Relaxed structures from a DFT study of Ca on In's site at the I1 stacking fault on (0001) in InN (P63mc)

They can include metastable forms and reference structures, such as a clean host or a free molecule. Learned potentials proposed many of the starting structures, and made any amorphous part.

A guest at one site (CaIn107N108, charge -1), relaxed in r2SCAN:
216
Lattice="10.6427 -6.1446 0 0 12.2892 0 -1.7738 1.0241 25.7689" pbc="T T T"
N 7.094 0 2.15
N 5.321 -3.073 2.152
N 8.87 -3.074 2.155
N -0.001 0.001 2.154
N 3.547 0.001 2.154
N 1.773 3.072 2.153
N 5.32 3.071 2.154
N 8.868 3.072 2.152
N 0.001 6.144 2.155
N 3.546 6.143 2.154
N 7.095 6.144 2.15
N 1.773 9.216 2.15
In 5.322 -1.024 2.849
In 8.867 -1.024 2.847
In 7.095 2.047 2.849
In 5.322 5.12 2.848
In 8.868 5.12 2.849
In 0 8.193 2.849
In 3.547 8.193 2.849
In 7.094 8.191 2.849
In 1.773 11.264 2.848
In 0.002 2.049 2.856
In 3.545 2.049 2.856
In 1.774 5.117 2.856
N 5.324 -1.025 5.012
N 8.866 -1.023 5.009
N 0.002 2.049 5.02
N 3.545 2.049 5.02
N 7.097 2.046 5.012
N 1.774 5.117 5.02
N 5.324 5.122 5.009
N 8.866 5.119 5.012
N 0 8.195 5.012
N 3.547 8.195 5.012
N 7.093 8.19 5.012
N 1.774 11.261 5.009
In 5.321 -3.073 5.716
In 8.866 -3.071 5.71
In 3.547 -0.004 5.71
In 7.094 0 5.718
In 1.773 3.072 5.741
In 5.324 3.074 5.71
In 8.868 3.072 5.716
In -0.004 6.146 5.71
In 3.55 6.146 5.71
In 7.095 6.144 5.718
In 1.773 9.216 5.718
In 0 12.285 5.71
N 5.321 -3.073 7.877
N 8.857 -3.066 7.866
N 3.548 -0.014 7.866
N 7.092 0.001 7.882
N 1.773 3.072 7.907
N 5.333 3.078 7.866
N 8.869 3.072 7.877
N 7.097 6.145 7.882
N -0.012 6.151 7.866
N 3.559 6.151 7.866
N 1.773 9.213 7.882
N -0.001 12.275 7.866
In 7.094 -4.095 8.583
In 1.773 -1.024 8.581
In 5.32 -1.026 8.583
In 8.87 -1.025 8.581
In -0.022 2.035 8.584
In 3.569 2.035 8.584
In 7.096 2.05 8.583
In 1.773 5.145 8.584
In 5.32 5.12 8.581
In 8.87 5.118 8.583
In -0.002 8.192 8.583
In 3.549 8.192 8.583
N 1.774 -1.024 10.748
N 5.339 -1.044 10.747
N 8.869 -1.025 10.748
N -0.117 1.98 10.706
N 3.665 1.98 10.706
N 7.121 2.042 10.747
N 5.32 5.12 10.748
N 8.851 5.101 10.747
N 1.773 5.256 10.706
N -0.008 8.217 10.747
N 3.556 8.217 10.747
N 7.069 8.187 10.747
In 8.855 -3.086 11.435
In 3.565 -0.006 11.435
In 7.097 -0.001 11.438
Ca 1.773 3.072 11.427
In 5.335 3.059 11.435
In 7.093 6.143 11.438
In 0.004 6.163 11.435
In 3.543 6.163 11.435
In 1.773 9.219 11.438
In -0.019 12.283 11.435
In 5.321 -3.073 11.451
In 8.869 3.072 11.451
N 5.321 -3.073 13.631
N 8.863 -3.068 13.623
N 3.546 -0.007 13.623
N 7.091 0.002 13.621
N 5.326 3.076 13.623
N 8.868 3.072 13.631
N -0.007 6.146 13.623
N 3.554 6.146 13.623
N 7.099 6.147 13.621
N 1.773 9.212 13.621
N 0.001 12.282 13.623
N 1.773 3.072 13.758
In 8.875 -5.117 14.311
In 7.095 -2.046 14.315
In 1.773 1.027 14.33
In 5.314 1.027 14.311
In 8.866 1.022 14.315
In 0.002 4.094 14.33
In 3.544 4.094 14.33
In 7.094 4.099 14.315
In 1.773 7.161 14.311
In 5.323 7.167 14.315
In 0.002 10.239 14.315
In 3.544 10.239 14.315
N 8.869 -5.121 16.488
N 7.092 -2.047 16.49
N 1.773 1.006 16.512
N 5.32 1.024 16.488
N 8.865 1.025 16.49
N -0.016 4.105 16.512
N 3.562 4.104 16.512
N 7.097 4.097 16.49
N 1.773 7.168 16.488
N 5.323 7.17 16.49
N -0.001 10.237 16.49
N 3.547 10.237 16.49
In 1.773 3.072 17.144
In 5.321 -3.073 17.174
In 8.863 -3.073 17.179
In 3.55 -0.005 17.179
In 7.093 0 17.174
In 5.326 3.071 17.179
In 8.868 3.072 17.174
In -0.003 6.149 17.179
In 3.549 6.149 17.179
In 7.096 6.145 17.174
In 1.773 9.215 17.174
In -0.004 12.284 17.179
N 5.321 -3.073 19.348
N 7.095 -0.001 19.348
N 1.773 3.072 19.332
N 8.868 3.072 19.348
N 7.094 6.144 19.348
N 1.773 9.217 19.348
N 8.865 -3.075 19.353
N 3.55 -0.002 19.353
N 5.324 3.07 19.353
N -0.001 6.148 19.353
N 3.547 6.148 19.353
N -0.004 12.287 19.353
In 7.094 -2.048 20.035
In 1.773 1.027 20.024
In 5.322 1.023 20.037
In 8.867 1.024 20.035
In 0.002 4.094 20.024
In 3.544 4.094 20.024
In 7.096 4.096 20.035
In 1.773 7.17 20.037
In 5.322 7.169 20.036
In 8.867 7.167 20.037
In -0.001 10.239 20.036
In 3.547 10.239 20.035
N 8.868 -5.121 22.207
N 7.094 -2.048 22.206
N 1.773 1.024 22.199
N 5.321 1.023 22.208
N 8.867 1.024 22.206
N 0 4.096 22.199
N 3.546 4.096 22.199
N 7.095 4.096 22.207
N 1.773 7.168 22.207
N 5.321 7.168 22.207
N -0.001 10.24 22.207
N 3.547 10.24 22.207
In 5.321 -3.072 22.896
In 8.87 -3.072 22.892
In 0.001 0.001 22.893
In 3.545 0 22.892
In 7.095 -0.001 22.897
In 1.773 3.072 22.89
In 5.319 3.073 22.892
In 8.868 3.071 22.896
In -0.001 6.142 22.892
In 3.547 6.142 22.893
In 7.095 6.144 22.896
In 1.773 9.216 22.896
N 5.321 -3.072 25.064
N 8.869 -3.072 25.062
N 0 0 25.062
N 3.546 0 25.061
N 7.095 -0.001 25.065
N 1.773 3.072 25.06
N 5.32 3.073 25.061
N 8.868 3.071 25.064
N -0.001 6.143 25.062
N 3.547 6.143 25.062
N 7.095 6.144 25.064
N 1.774 9.216 25.064
In 3.547 -2.048 25.755
In 7.096 -2.05 25.758
In -1.774 1.025 25.756
In 1.773 1.025 25.756
In 5.32 1.024 25.753
In 0 4.096 25.756
In 3.546 4.095 25.756
In 7.094 4.096 25.755
In -1.773 7.168 25.758
In 1.772 7.167 25.756
In 5.32 7.168 25.754
In -0.001 10.241 25.754

A guest at one site (CaIn107N108, charge -1), relaxed in r2SCAN:
216
Lattice="10.6427 -6.1446 0 0 12.2892 0 -1.7738 1.0241 25.7689" pbc="T T T"
N 5.322 -3.072 2.153
N 8.869 -3.073 2.156
N 0 -0.001 2.154
N 3.548 0 2.152
N 7.095 -0.001 2.153
N 1.774 3.072 2.154
N 5.32 3.072 2.153
N 8.869 3.072 2.157
N 0 6.144 2.157
N 3.547 6.144 2.157
N 7.095 6.144 2.157
N 1.774 9.218 2.153
In 7.095 -4.096 2.848
In 1.774 -1.024 2.847
In 5.321 -1.024 2.848
In 8.869 -1.024 2.848
In 0.001 2.048 2.848
In 3.548 2.047 2.847
In 7.094 2.048 2.846
In 1.774 5.12 2.85
In 5.321 5.119 2.848
In 8.87 5.121 2.85
In 0.001 8.193 2.848
In 3.547 8.194 2.846
N 7.096 -4.096 5.013
N 1.774 -1.024 5.014
N 5.322 -1.025 5.015
N 8.869 -1.025 5.013
N 0 2.048 5.014
N 3.548 2.048 5.014
N 7.094 2.048 5.012
N 1.774 5.121 5.016
N 5.321 5.119 5.013
N 8.869 5.12 5.016
N 0.001 8.194 5.013
N 3.547 8.194 5.012
In 8.869 -3.073 5.713
In 0.001 0 5.712
In 3.547 0 5.712
In 7.097 0 5.71
In 1.774 3.071 5.712
In 5.321 3.072 5.713
In 8.868 3.07 5.71
In -0.001 6.146 5.71
In 3.549 6.146 5.71
In 7.093 6.145 5.71
In 1.774 9.217 5.713
In 5.322 9.215 5.71
N 8.87 -3.073 7.877
N -0.001 -0.001 7.875
N 3.549 -0.001 7.875
N 7.1 0.001 7.873
N 1.774 3.073 7.875
N 5.321 3.072 7.877
N 8.867 3.067 7.872
N -0.003 6.148 7.873
N 3.551 6.149 7.872
N 7.09 6.145 7.873
N 1.774 9.217 7.877
N 5.323 9.212 7.873
In 7.097 -4.098 8.58
In 1.774 -1.023 8.581
In 5.327 -1.027 8.566
In 8.871 -1.025 8.58
In 0.002 2.047 8.581
In 3.546 2.047 8.581
In 7.094 2.047 8.58
In 1.774 5.126 8.566
In 5.319 5.12 8.58
In 8.864 5.117 8.566
In 0 8.195 8.58
In 3.548 8.195 8.58
N 1.774 -1.02 10.739
N 5.339 -1.034 10.718
N 8.876 -1.026 10.744
N 0.004 2.046 10.739
N 3.544 2.046 10.739
N 7.09 2.043 10.744
N 1.774 5.141 10.718
N 5.315 5.118 10.744
N 8.851 5.11 10.718
N -0.001 8.2 10.744
N 3.549 8.2 10.744
N 7.101 8.188 10.744
In 5.328 -3.071 11.446
In 3.566 -0.011 11.447
In 7.098 -0.007 11.446
In 1.774 3.093 11.446
In 8.862 3.074 11.446
In 0.005 6.15 11.446
In 3.543 6.15 11.446
In 7.093 6.138 11.446
In -0.018 12.278 11.446
In 8.877 -3.077 11.451
In 5.313 3.067 11.451
In 1.774 9.226 11.451
N 8.873 -3.075 13.624
N 3.653 -0.061 13.575
N 7.12 -0.009 13.616
N 5.318 3.07 13.624
N 8.849 3.055 13.616
N 1.774 3.194 13.575
N 7.07 6.135 13.616
N -0.005 6.171 13.616
N 3.553 6.171 13.616
N 1.774 9.221 13.624
N 5.342 9.199 13.616
N -0.105 12.228 13.575
In 7.101 -2.052 14.315
In 3.57 -2.05 14.305
Ca 1.774 1.024 14.33
In 5.333 1.005 14.305
In 8.869 1.024 14.32
In 0.01 4.116 14.305
In 3.537 4.116 14.305
In 7.089 4.093 14.314
In 8.857 7.15 14.305
In 1.774 7.175 14.314
In 5.321 7.168 14.32
In -0.022 10.24 14.305
N 3.552 -2.051 16.488
N 7.096 -2.049 16.49
N 5.326 1.021 16.488
N 8.869 1.024 16.494
N 0 4.102 16.488
N 3.548 4.102 16.488
N 7.094 4.095 16.49
N 1.774 7.17 16.49
N 5.321 7.168 16.494
N 8.864 7.166 16.488
N -0.005 10.238 16.488
N 1.774 1.024 16.643
In 5.322 -3.072 17.176
In 8.874 -3.076 17.168
In 0 0 17.194
In 3.548 0 17.194
In 7.095 -0.001 17.176
In 1.774 3.072 17.194
In 5.316 3.069 17.168
In 8.868 3.073 17.176
In 0.001 6.144 17.176
In 3.547 6.144 17.176
In 7.095 6.143 17.176
In 1.774 9.223 17.168
N 8.869 -3.073 19.347
N 5.321 3.072 19.347
N 1.774 9.217 19.347
N 5.324 -3.075 19.351
N 3.564 -0.01 19.376
N 7.098 -0.001 19.351
N 1.774 3.091 19.376
N 8.867 3.07 19.351
N 0 6.147 19.351
N 3.548 6.147 19.351
N 7.092 6.143 19.351
N -0.017 12.279 19.376
In 7.096 -2.049 20.033
In 1.774 1.024 20.002
In 5.327 1.025 20.041
In 8.869 1.024 20.035
In -0.004 4.1 20.041
In 3.552 4.1 20.041
In 7.094 4.095 20.033
In 1.774 7.17 20.033
In 5.321 7.168 20.035
In 8.863 7.17 20.041
In -0.002 10.235 20.041
In 3.549 10.235 20.041
N 8.865 -5.119 22.214
N 7.095 -2.048 22.208
N 1.774 1.024 22.192
N 5.325 1.026 22.214
N 8.869 1.024 22.209
N -0.004 4.098 22.214
N 3.551 4.098 22.215
N 7.096 4.096 22.208
N 1.774 7.168 22.208
N 5.321 7.168 22.209
N 0 10.236 22.215
N 3.548 10.236 22.214
In 5.323 -3.073 22.896
In 8.867 -3.072 22.898
In 0.003 0.002 22.884
In 3.544 0.002 22.884
In 7.096 -0.001 22.896
In 1.774 3.068 22.884
In 5.323 3.073 22.898
In 8.868 3.071 22.896
In 0 6.146 22.896
In 3.547 6.146 22.896
In 7.094 6.143 22.896
In 1.774 9.214 22.898
N 5.322 -3.073 25.068
N 8.869 -3.072 25.069
N 0.001 0 25.06
N 3.547 0 25.059
N 7.096 -0.001 25.068
N 1.774 3.071 25.06
N 5.322 3.072 25.069
N 8.868 3.072 25.068
N 0 6.145 25.068
N 3.547 6.145 25.068
N 7.095 6.144 25.068
N 1.774 9.216 25.069
In 3.548 -2.047 25.753
In 7.095 -2.049 25.757
In -1.772 1.023 25.753
In 1.774 1.024 25.751
In 5.32 1.023 25.753
In 0.002 4.096 25.753
In 3.546 4.095 25.752
In 7.095 4.096 25.758
In -1.774 7.168 25.757
In 1.774 7.169 25.758
In 5.321 7.168 25.757
In 0 10.243 25.752

A guest at one site (CaIn107N108, charge -1), relaxed in r2SCAN:
216
Lattice="10.6427 -6.1446 0 0 12.2892 0 -1.7738 1.0241 25.7689" pbc="T T T"
N 7.098 -0.002 2.147
N 3.547 6.148 2.147
N -0.003 12.287 2.147
N 8.867 -3.07 2.15
N 3.548 0.003 2.158
N 1.776 3.071 2.158
N 5.319 3.071 2.158
N 8.871 3.074 2.15
N -0.003 6.145 2.15
N 7.098 6.145 2.15
N 1.775 9.214 2.15
N 5.32 9.214 2.15
In 5.325 -1.026 2.848
In -0.003 2.046 2.848
In 7.098 2.046 2.848
In 1.774 5.124 2.848
In 5.321 5.124 2.848
In 1.77 11.263 2.848
In 7.095 -4.096 2.854
In 8.869 -1.024 2.857
In 3.548 2.048 2.879
In 8.869 5.12 2.857
In 0 8.193 2.854
In 3.548 8.193 2.857
N 7.095 -4.096 5.015
N 5.334 -1.032 5.004
N 8.871 -1.025 5.021
N -0.013 2.042 5.004
N 3.548 2.048 5.045
N 7.108 2.042 5.004
N 1.773 5.135 5.004
N 5.322 5.135 5.003
N 8.867 5.119 5.021
N 0 8.193 5.015
N 3.548 8.195 5.021
N 1.762 11.257 5.004
In 5.323 -3.073 5.721
In 8.868 -3.074 5.721
In 0.002 0.001 5.72
In 3.548 -0.026 5.72
In 7.094 0.001 5.72
In 1.751 3.085 5.72
In 5.344 3.085 5.72
In 8.87 3.071 5.721
In 0.001 6.146 5.721
In 3.548 6.143 5.72
In 7.094 6.146 5.721
In 1.772 9.217 5.721
N 3.548 -0.139 7.841
N 1.654 3.142 7.841
N 5.442 3.141 7.841
N 8.841 -3.066 7.885
N 0.003 0.002 7.889
N 7.092 0.002 7.889
N 8.896 3.079 7.885
N 3.548 6.141 7.889
N -0.019 6.165 7.885
N 7.115 6.165 7.885
N 1.766 9.19 7.885
N 5.329 9.19 7.885
Ca 3.548 2.048 8.545
In 7.095 -4.097 8.588
In 5.315 -1.046 8.57
In 8.865 -1.022 8.573
In -0.015 2.065 8.57
In 7.11 2.065 8.57
In 1.752 5.125 8.57
In 5.344 5.125 8.57
In 8.873 5.123 8.573
In 0 8.193 8.588
In 3.548 8.189 8.573
In 1.781 11.244 8.57
N 8.868 -1.023 10.748
N 8.871 5.121 10.748
N 3.548 8.191 10.748
N 7.095 -4.096 10.76
N 5.321 -1.03 10.752
N -0.005 2.051 10.752
N 7.1 2.051 10.752
N 1.769 5.123 10.751
N 5.327 5.123 10.751
N 0 8.193 10.76
N 1.774 11.259 10.752
N 3.548 2.048 10.862
In 8.87 -3.07 11.442
In 0.005 0.002 11.431
In 7.091 0.002 11.431
In 8.868 3.074 11.442
In -0.001 6.142 11.442
In 3.548 6.139 11.431
In 7.097 6.142 11.442
In 1.776 9.216 11.442
In 5.319 9.216 11.442
In 3.548 0.009 11.452
In 1.781 3.068 11.452
In 5.314 3.068 11.452
N 8.865 -3.069 13.623
N 0.003 0.001 13.617
N 3.548 -0.016 13.644
N 7.093 0.001 13.617
N 1.76 3.08 13.643
N 5.335 3.08 13.643
N 8.873 3.075 13.624
N -0.005 6.146 13.623
N 3.548 6.141 13.617
N 7.1 6.146 13.623
N 1.775 9.211 13.623
N 5.32 9.211 13.624
In 8.873 -5.118 14.31
In 7.09 -2.046 14.31
In 1.778 1.026 14.31
In 5.317 1.026 14.31
In 8.865 1.026 14.31
In -0.008 4.1 14.321
In 3.547 4.091 14.31
In 7.103 4.1 14.321
In 1.773 7.163 14.31
In 5.322 7.163 14.31
In 0.005 10.243 14.31
In 3.547 10.232 14.321
N 8.87 -5.12 16.484
N 7.093 -2.048 16.485
N 1.773 1.023 16.486
N 5.322 1.023 16.486
N 8.868 1.025 16.485
N -0.005 4.098 16.494
N 3.547 4.097 16.486
N 7.099 4.099 16.494
N 1.773 7.167 16.484
N 5.322 7.167 16.485
N 0.002 10.241 16.485
N 3.547 10.235 16.494
In 8.866 -3.072 17.173
In 0.001 0 17.171
In 3.547 -0.001 17.168
In 7.094 0 17.172
In 1.773 3.072 17.168
In 5.322 3.072 17.168
In 8.872 3.072 17.173
In -0.002 6.146 17.173
In 3.547 6.143 17.171
In 7.097 6.146 17.174
In 1.773 9.214 17.174
In 5.322 9.214 17.173
N 5.322 -3.073 19.344
N 8.868 -3.073 19.344
N 0 0 19.343
N 3.548 0 19.341
N 7.095 0 19.344
N 1.774 3.072 19.341
N 5.321 3.072 19.341
N 8.87 3.072 19.344
N 0 6.145 19.344
N 3.547 6.145 19.343
N 7.096 6.146 19.345
N 1.773 9.216 19.345
In 8.87 -5.12 20.034
In 3.548 -2.048 20.03
In 7.095 -2.048 20.033
In 1.774 1.024 20.03
In 5.321 1.024 20.031
In 8.869 1.024 20.033
In 0 4.096 20.031
In 3.547 4.096 20.031
In 7.095 4.096 20.03
In 1.774 7.168 20.034
In 5.321 7.168 20.033
In 0 10.242 20.033
N 8.87 -5.12 22.203
N 3.548 -2.048 22.199
N 7.095 -2.049 22.202
N 1.774 1.024 22.2
N 5.32 1.025 22.2
N 8.869 1.024 22.202
N 0 4.096 22.2
N 3.547 4.096 22.2
N 7.095 4.096 22.199
N 1.774 7.168 22.203
N 5.32 7.168 22.202
N 0 10.242 22.201
In 5.321 -3.072 22.893
In 8.87 -3.071 22.896
In 0.001 0.001 22.896
In 3.547 0 22.894
In 7.095 0 22.892
In 1.774 3.072 22.894
In 5.321 3.073 22.894
In 8.869 3.073 22.893
In 0 6.143 22.896
In 3.548 6.143 22.896
In 7.095 6.144 22.892
In 1.774 9.217 22.892
N 5.321 -3.072 25.059
N 8.87 -3.071 25.062
N 0.002 0 25.062
N 3.546 0 25.061
N 7.095 0 25.057
N 1.774 3.072 25.06
N 5.32 3.073 25.061
N 8.869 3.072 25.059
N 0 6.143 25.062
N 3.548 6.143 25.062
N 7.095 6.144 25.057
N 1.774 9.217 25.057
In 8.868 -5.121 25.754
In 3.547 -2.049 25.756
In 7.094 -2.047 25.756
In 1.774 1.027 25.763
In 5.322 1.024 25.754
In 8.868 1.024 25.756
In 0.002 4.095 25.763
In 3.546 4.095 25.763
In 7.096 4.097 25.756
In 1.774 7.17 25.754
In 5.323 7.169 25.756
In 0.001 10.24 25.756

A guest at one site (CaIn107N108, charge -1), relaxed in r2SCAN:
216
Lattice="10.6427 -6.1446 0 0 12.2892 0 -1.7738 1.0241 25.7689" pbc="T T T"
N 8.869 -3.072 2.161
N 0 -0.001 2.162
N 3.548 0 2.153
N 7.096 -0.001 2.162
N 1.774 3.072 2.153
N 5.321 3.072 2.153
N 8.87 3.072 2.161
N -0.001 6.144 2.161
N 3.548 6.145 2.162
N 7.096 6.144 2.161
N 1.774 9.216 2.161
N 5.321 9.216 2.161
In 7.096 -4.097 2.85
In 1.776 -1.023 2.846
In 5.32 -1.024 2.846
In 0.002 2.049 2.846
In 3.548 2.048 2.844
In 7.094 2.049 2.846
In 1.774 5.119 2.846
In 5.321 5.118 2.847
In 0 8.192 2.85
In 8.869 -1.025 2.851
In 8.87 5.12 2.85
In 3.548 8.192 2.85
N 7.096 -4.096 5.018
N 1.775 -1.023 5.016
N 5.321 -1.024 5.016
N 8.87 -1.025 5.019
N 0.001 2.048 5.016
N 3.548 2.048 5.014
N 7.094 2.049 5.016
N 1.774 5.12 5.016
N 5.321 5.119 5.016
N 8.87 5.12 5.019
N 0 8.192 5.018
N 3.548 8.192 5.019
In 5.322 -3.072 5.709
In 8.87 -3.073 5.712
In 0.001 0.001 5.711
In 3.548 0.001 5.711
In 7.095 0 5.708
In 1.774 3.072 5.709
In 5.321 3.071 5.711
In 8.869 3.072 5.709
In 0.001 6.144 5.712
In 3.547 6.143 5.711
In 7.094 6.144 5.709
In 1.774 9.218 5.709
N 5.322 -3.072 7.875
N 8.87 -3.074 7.879
N 0 0.001 7.878
N 3.548 0.001 7.878
N 7.096 -0.001 7.873
N 1.774 3.072 7.875
N 5.321 3.071 7.878
N 8.869 3.072 7.875
N 0.001 6.144 7.879
N 3.547 6.144 7.878
N 7.094 6.144 7.874
N 1.774 9.218 7.874
In 1.774 -1.024 8.574
In 5.323 -1.024 8.572
In 8.869 -1.024 8.574
In 0.003 2.049 8.578
In 3.546 2.049 8.578
In 7.096 2.047 8.572
In 1.774 5.118 8.578
In 5.322 5.12 8.574
In 8.868 5.12 8.572
In 0.001 8.194 8.572
In 3.547 8.194 8.572
In 7.094 8.191 8.572
N 1.774 -1.024 10.737
N 5.326 -1.025 10.735
N 8.87 -1.024 10.737
N 0.004 2.05 10.741
N 3.545 2.05 10.741
N 7.099 2.045 10.735
N 1.774 5.116 10.741
N 5.321 5.12 10.737
N 8.865 5.119 10.735
N 0.002 8.197 10.735
N 3.547 8.197 10.735
N 7.092 8.189 10.735
In 5.322 -3.073 11.441
In 8.867 -3.075 11.437
In 3.551 -0.001 11.437
In 7.097 -0.001 11.445
In 5.324 3.07 11.437
In 8.869 3.072 11.441
In 0.001 6.148 11.437
In 3.547 6.148 11.437
In 7.094 6.143 11.445
In 1.774 9.219 11.445
In -0.003 12.288 11.437
In 1.774 3.072 11.465
N 5.322 -3.072 13.608
N 8.857 -3.078 13.598
N 3.559 -0.007 13.598
N 7.097 -0.001 13.615
N 1.774 3.072 13.637
N 5.334 3.066 13.598
N 8.869 3.072 13.608
N 7.094 6.143 13.615
N -0.001 6.157 13.598
N 3.549 6.158 13.598
N 1.774 9.218 13.615
N -0.011 12.282 13.598
In 8.871 -5.12 14.319
In 3.55 -2.049 14.32
In 7.094 -2.05 14.321
In 1.774 0.999 14.321
In 5.32 1.025 14.319
In 8.87 1.026 14.32
In -0.021 4.108 14.321
In 3.569 4.108 14.321
In 7.097 4.095 14.321
In 1.774 7.166 14.319
In 5.321 7.17 14.32
In -0.001 10.24 14.32
N 1.774 0.888 16.443
N -0.117 4.164 16.443
N 3.665 4.164 16.443
N 8.872 -5.119 16.488
N 7.068 -2.042 16.485
N 5.319 1.025 16.488
N 8.85 1.044 16.484
N 7.123 4.103 16.485
N 1.774 7.165 16.488
N 5.341 7.188 16.484
N -0.007 10.214 16.484
N 3.555 10.214 16.484
In 5.322 -3.073 17.187
In 8.854 -3.056 17.169
In 3.541 -0.022 17.169
In 7.092 0.002 17.173
Ca 1.774 3.072 17.159
In 5.337 3.088 17.169
In 8.869 3.072 17.187
In -0.021 6.149 17.169
In 3.57 6.149 17.169
In 7.099 6.146 17.173
In 1.774 9.212 17.173
In 0.007 12.268 17.169
N 7.095 0 19.35
N 7.097 6.145 19.35
N 1.774 9.215 19.35
N 5.322 -3.073 19.36
N 8.864 -3.071 19.351
N 3.549 -0.006 19.351
N 5.328 3.074 19.351
N 8.869 3.072 19.36
N -0.004 6.148 19.351
N 3.553 6.148 19.351
N -0.001 12.283 19.351
N 1.774 3.072 19.481
In 8.873 -5.119 20.031
In 7.096 -2.047 20.039
In 1.774 1.027 20.049
In 5.318 1.026 20.031
In 8.868 1.022 20.039
In 0.004 4.094 20.049
In 3.545 4.094 20.049
In 7.095 4.097 20.039
In 1.774 7.164 20.031
In 5.323 7.167 20.039
In 0.002 10.24 20.039
In 3.546 10.24 20.039
N 8.869 -5.121 22.21
N 7.093 -2.047 22.214
N 1.774 1.006 22.233
N 5.321 1.024 22.21
N 8.867 1.025 22.214
N -0.015 4.104 22.233
N 3.563 4.104 22.233
N 7.098 4.097 22.214
N 1.774 7.168 22.21
N 5.324 7.17 22.214
N 0 10.237 22.214
N 3.548 10.237 22.214
In 5.322 -3.073 22.897
In 8.865 -3.074 22.901
In 3.551 -0.004 22.901
In 7.094 0 22.896
In 1.774 3.072 22.865
In 5.326 3.071 22.901
In 8.869 3.072 22.897
In -0.001 6.148 22.901
In 3.549 6.148 22.901
In 7.097 6.145 22.896
In 1.774 9.215 22.896
In -0.003 12.285 22.901
N 5.322 -3.073 25.071
N 8.866 -3.075 25.075
N 3.551 -0.002 25.076
N 7.096 -0.001 25.071
N 1.774 3.072 25.054
N 5.325 3.07 25.075
N 8.869 3.072 25.071
N 0 6.148 25.075
N 3.548 6.148 25.075
N 7.095 6.144 25.071
N 1.774 9.217 25.071
N -0.003 12.287 25.075
In 1.774 1.027 25.747
In 0.003 4.094 25.747
In 3.545 4.094 25.747
In 7.095 -2.048 25.758
In 5.323 1.023 25.76
In 8.868 1.024 25.758
In 7.096 4.096 25.758
In 1.774 7.17 25.76
In 5.322 7.169 25.759
In 8.868 7.168 25.76
In 0 10.24 25.759
In 3.548 10.24 25.758
